Relaxed structures: Fm-3m Au(111) on Ama2 Sr2GeSe4(010)

21 cells of Au(111) on 2 of Sr2GeSe4(010), with [32-5] along [101]; the film is strained by +1.2% and −1.5% in the plane and +0.2% along its normal. The learned potential PET-MAD placed the film on the substrate, for up to three pairs of terminations. DFT then relaxed up to 6 Å on each side of the interface, with the rest of the substrate held and the rest of the film rigid, and the same atoms of each slab alone.

The interface (Au105Ge16Se64Sr32), relaxed in r2SCAN+rVV10:
217
Lattice="7.4389 10.2944 0 -7.4389 10.2944 0 0 0 44.8" pbc="T T F"
Sr -7.153 10.398 6.502
Sr 0.285 10.398 6.502
Se -1.458 2.559 6.618
Se 1.189 7.544 6.576
Se -1.458 12.854 6.618
Se 1.189 17.838 6.576
Sr -3.536 7.481 8.018
Sr 3.903 7.481 8.018
Se 2.924 4.494 8.116
Se 2.924 14.788 8.116
Se -4.731 11.035 8.164
Se 2.708 11.035 8.164
Ge -3.169 12.856 8.213
Ge 4.27 12.856 8.213
Ge 0.186 7.567 8.734
Ge 0.186 17.861 8.734
Se -1.237 9.454 8.836
Se 6.202 9.454 8.836
Se -1.169 5.707 8.985
Se -1.169 16.001 8.985
Sr 0.462 3.074 9.149
Sr 0.462 13.368 9.149
Se -5.523 7.646 10.382
Se 1.916 7.646 10.382
Se -2.205 12.708 10.381
Se 5.234 12.708 10.381
Sr -3.792 10.262 11.149
Sr 3.647 10.262 11.149
Sr -3.549 5.057 11.19
Sr -3.549 15.351 11.19
Se -2.32 7.721 11.947
Se 5.119 7.721 11.947
Se -5.46 12.868 11.885
Se 1.979 12.868 11.885
Sr 0.406 7.721 13.165
Sr 0.406 18.015 13.165
Se -1.064 4.522 13.449
Se -1.064 10.92 13.449
Se 6.375 10.92 13.449
Se -1.064 14.816 13.449
Ge 0.275 2.574 13.533
Ge 0.275 12.868 13.533
Ge -3.445 7.721 14.045
Ge 3.994 7.721 14.045
Se 2.655 5.773 14.128
Se -4.784 9.669 14.128
Se 2.655 9.669 14.128
Se 2.655 16.067 14.128
Sr -3.313 12.868 14.413
Sr 4.126 12.868 14.413
Se 1.399 2.574 15.63
Se 1.399 12.868 15.63
Se -1.74 7.721 15.692
Se -1.74 18.015 15.692
Sr 0.002 5.147 16.428
Sr -7.437 10.294 16.428
Sr 0.002 10.294 16.428
Sr 0.002 15.442 16.428
Se -1.74 2.574 17.165
Se 1.399 7.721 17.227
Se -1.74 12.868 17.165
Se 1.399 18.015 17.227
Sr -3.313 7.721 18.444
Sr 4.126 7.721 18.444
Se 2.655 4.522 18.729
Se -4.784 10.92 18.729
Se 2.655 10.92 18.729
Se 2.655 14.816 18.729
Ge -3.445 12.868 18.812
Ge 3.994 12.868 18.812
Ge 0.275 7.721 19.324
Ge 0.275 18.015 19.324
Se -1.064 5.773 19.408
Se -1.064 9.669 19.408
Se 6.375 9.669 19.408
Se -1.064 16.067 19.408
Sr 0.406 2.574 19.692
Sr 0.406 12.868 19.692
Se -2.32 12.868 20.91
Se 5.119 12.868 20.91
Se -5.46 7.721 20.972
Se 1.979 7.721 20.972
Sr -3.656 10.294 21.714
Sr 3.802 10.298 21.744
Sr 3.655 15.375 21.742
Sr 3.618 5.044 21.783
Se -2.294 7.621 22.545
Se 5.129 7.616 22.499
Se -5.594 12.772 22.458
Se 1.912 12.821 22.526
Sr 0.41 18.541 23.638
Sr 0.472 8.156 23.652
Se -1.203 10.708 23.722
Ge 0.065 2.401 24.005
Se -1.427 4.245 23.969
Se 6.146 10.823 23.989
Ge 0.051 12.637 23.98
Se -1.492 14.437 24.013
Ge 4.073 7.776 24.617
Se 2.605 5.931 24.66
Ge -3.362 7.75 24.652
Se 2.631 16.17 24.656
Se -4.675 9.68 24.858
Se 2.772 9.708 24.904
Sr 3.998 12.581 25.445
Sr -3.139 12.264 25.624
Se 1.286 2.444 26.103
Se -1.533 18.003 26.136
Sr 0.151 5.249 26.23
Se 0.972 12.508 26.228
Sr 0.186 15.471 26.214
Se -1.589 7.858 26.301
Au 0.435 2.253 28.604
Au -2.021 3.73 28.599
Au -2.033 6.595 28.635
Au 5.424 8.185 28.642
Au 2.953 9.635 28.599
Au -2.023 9.661 28.607
Au 0.462 11.041 28.634
Au 5.407 11.117 28.597
Au 2.96 6.669 28.678
Au 0.542 8.138 28.717
Au -4.512 8.16 28.684
Au -6.951 9.649 28.701
Au -4.468 11.078 28.677
Au -2.03 12.562 28.675
Au 3.011 12.571 28.7
Au -4.441 14.062 28.693
Au -1.986 15.46 28.75
Au 2.915 15.497 28.655
Au 0.486 13.985 28.889
Au 0.51 17.019 28.863
Au 0.531 5.201 29.063
Au -0.348 0.813 31.043
Au -2.779 5.232 31.049
Au -2.82 8.171 31.046
Au -0.348 9.639 31.039
Au 4.616 9.63 31.033
Au -0.369 3.667 31.139
Au 4.644 6.729 31.07
Au 2.154 8.174 31.094
Au -5.308 9.631 31.099
Au -2.83 11.068 31.084
Au 2.132 11.088 31.061
Au -0.347 12.516 31.131
Au 4.61 12.544 31.113
Au -5.315 12.566 31.059
Au -2.804 13.997 31.131
Au 2.182 14.029 31.131
Au -0.343 15.514 31.148
Au 2.185 16.981 31.138
Au -0.357 18.494 31.12
Au 2.228 5.215 31.186
Au -0.367 6.753 31.154
Au -1.159 2.274 33.456
Au 1.32 3.744 33.456
Au -1.159 5.215 33.456
Au -3.639 6.686 33.456
Au 1.32 6.686 33.456
Au -1.159 8.156 33.456
Au 3.8 8.156 33.456
Au -3.639 9.627 33.456
Au 1.32 9.627 33.456
Au 6.279 9.627 33.456
Au -6.119 11.098 33.456
Au -1.159 11.097 33.456
Au 3.8 11.098 33.456
Au -3.639 12.568 33.456
Au 1.32 12.568 33.456
Au -1.159 14.039 33.456
Au 3.8 14.039 33.456
Au -3.639 15.509 33.456
Au 1.32 15.509 33.456
Au -1.16 16.98 33.456
Au 1.32 18.451 33.456
Au 0.502 2.269 35.833
Au -1.977 3.739 35.833
Au 0.502 5.21 35.833
Au -1.977 6.681 35.833
Au 2.982 6.681 35.833
Au -4.457 8.151 35.833
Au 0.502 8.151 35.833
Au 5.462 8.151 35.833
Au -6.937 9.622 35.833
Au -1.977 9.622 35.833
Au 2.982 9.622 35.833
Au -4.457 11.093 35.833
Au 0.502 11.093 35.833
Au 5.462 11.093 35.833
Au -1.977 12.563 35.833
Au 2.982 12.563 35.833
Au -4.457 14.034 35.833
Au 0.502 14.034 35.833
Au -1.977 15.505 35.833
Au 2.982 15.505 35.833
Au 0.502 16.975 35.833
Au -0.317 0.799 38.268
Au -0.317 3.74 38.268
Au -2.797 5.211 38.268
Au 2.162 5.211 38.268
Au -0.317 6.682 38.268
Au 4.642 6.682 38.268
Au -2.797 8.152 38.268
Au 2.162 8.152 38.268
Au -5.277 9.623 38.268
Au -0.317 9.623 38.268
Au 4.642 9.623 38.268
Au -2.797 11.093 38.268
Au 2.162 11.094 38.268
Au -5.277 12.564 38.268
Au -0.317 12.564 38.268
Au 4.642 12.564 38.268
Au -2.797 14.035 38.268
Au 2.162 14.035 38.268
Au -0.317 15.505 38.268
Au 2.162 16.976 38.268
Au -0.317 18.447 38.268

The strained slab of Fm-3m Au(111) alone (Au105), relaxed in r2SCAN+rVV10:
105
Lattice="7.4389 10.2944 0 -7.4389 10.2944 0 0 0 23.04" pbc="T T F"
Au 0.529 2.284 6.795
Au -1.95 3.755 6.796
Au 0.529 5.226 6.796
Au -1.951 6.696 6.796
Au 3.009 6.697 6.795
Au -4.43 8.167 6.795
Au 0.529 8.167 6.795
Au 5.488 8.168 6.795
Au -6.91 9.638 6.795
Au -1.95 9.637 6.795
Au 3.008 9.638 6.795
Au -4.43 11.108 6.795
Au 0.529 11.109 6.795
Au 5.488 11.108 6.795
Au -1.951 12.579 6.795
Au 3.008 12.579 6.795
Au -4.431 14.05 6.795
Au 0.528 14.05 6.795
Au -1.952 15.521 6.795
Au 3.008 15.52 6.796
Au 0.528 16.991 6.795
Au -0.298 0.812 9.181
Au -0.297 3.753 9.181
Au -2.777 5.224 9.181
Au 2.182 5.224 9.181
Au -0.297 6.695 9.181
Au 4.662 6.695 9.181
Au -2.777 8.165 9.181
Au 2.182 8.165 9.181
Au -5.257 9.636 9.181
Au -0.297 9.636 9.181
Au 4.662 9.636 9.181
Au -2.777 11.106 9.181
Au 2.182 11.107 9.181
Au -5.256 12.577 9.181
Au -0.298 12.577 9.181
Au 4.661 12.578 9.181
Au -2.777 14.048 9.181
Au 2.182 14.048 9.181
Au -0.298 15.519 9.181
Au 2.182 16.989 9.181
Au -0.298 18.46 9.181
Au -1.12 2.281 11.527
Au 1.36 3.752 11.527
Au -1.12 5.222 11.527
Au -3.6 6.693 11.527
Au 1.36 6.693 11.527
Au -1.12 8.164 11.527
Au 3.839 8.164 11.527
Au -3.6 9.634 11.527
Au 1.36 9.634 11.527
Au 6.319 9.634 11.527
Au -6.079 11.105 11.527
Au -1.12 11.105 11.527
Au 3.839 11.105 11.527
Au -3.6 12.576 11.527
Au 1.36 12.576 11.527
Au -1.12 14.046 11.527
Au 3.839 14.046 11.527
Au -3.6 15.517 11.527
Au 1.36 15.517 11.527
Au -1.12 16.988 11.527
Au 1.36 18.458 11.527
Au 0.542 2.276 13.903
Au -1.938 3.747 13.903
Au 0.542 5.218 13.903
Au -1.938 6.688 13.903
Au 3.021 6.688 13.903
Au -4.417 8.159 13.903
Au 0.542 8.159 13.903
Au 5.501 8.159 13.903
Au -6.897 9.63 13.903
Au -1.938 9.63 13.903
Au 3.021 9.63 13.903
Au -4.418 11.1 13.903
Au 0.542 11.1 13.903
Au 5.501 11.1 13.903
Au -1.938 12.571 13.903
Au 3.021 12.571 13.903
Au -4.418 14.041 13.903
Au 0.542 14.041 13.903
Au -1.938 15.512 13.903
Au 3.021 15.512 13.903
Au 0.542 16.983 13.903
Au -0.278 0.807 16.338
Au -0.278 3.748 16.338
Au -2.757 5.218 16.338
Au 2.202 5.218 16.338
Au -0.278 6.689 16.338
Au 4.681 6.689 16.338
Au -2.757 8.16 16.338
Au 2.202 8.16 16.338
Au -5.237 9.63 16.338
Au -0.278 9.63 16.338
Au 4.681 9.63 16.338
Au -2.757 11.101 16.338
Au 2.202 11.101 16.338
Au -5.237 12.572 16.338
Au -0.278 12.572 16.338
Au 4.681 12.572 16.338
Au -2.757 14.042 16.338
Au 2.202 14.042 16.338
Au -0.278 15.513 16.338
Au 2.202 16.983 16.338
Au -0.278 18.454 16.338
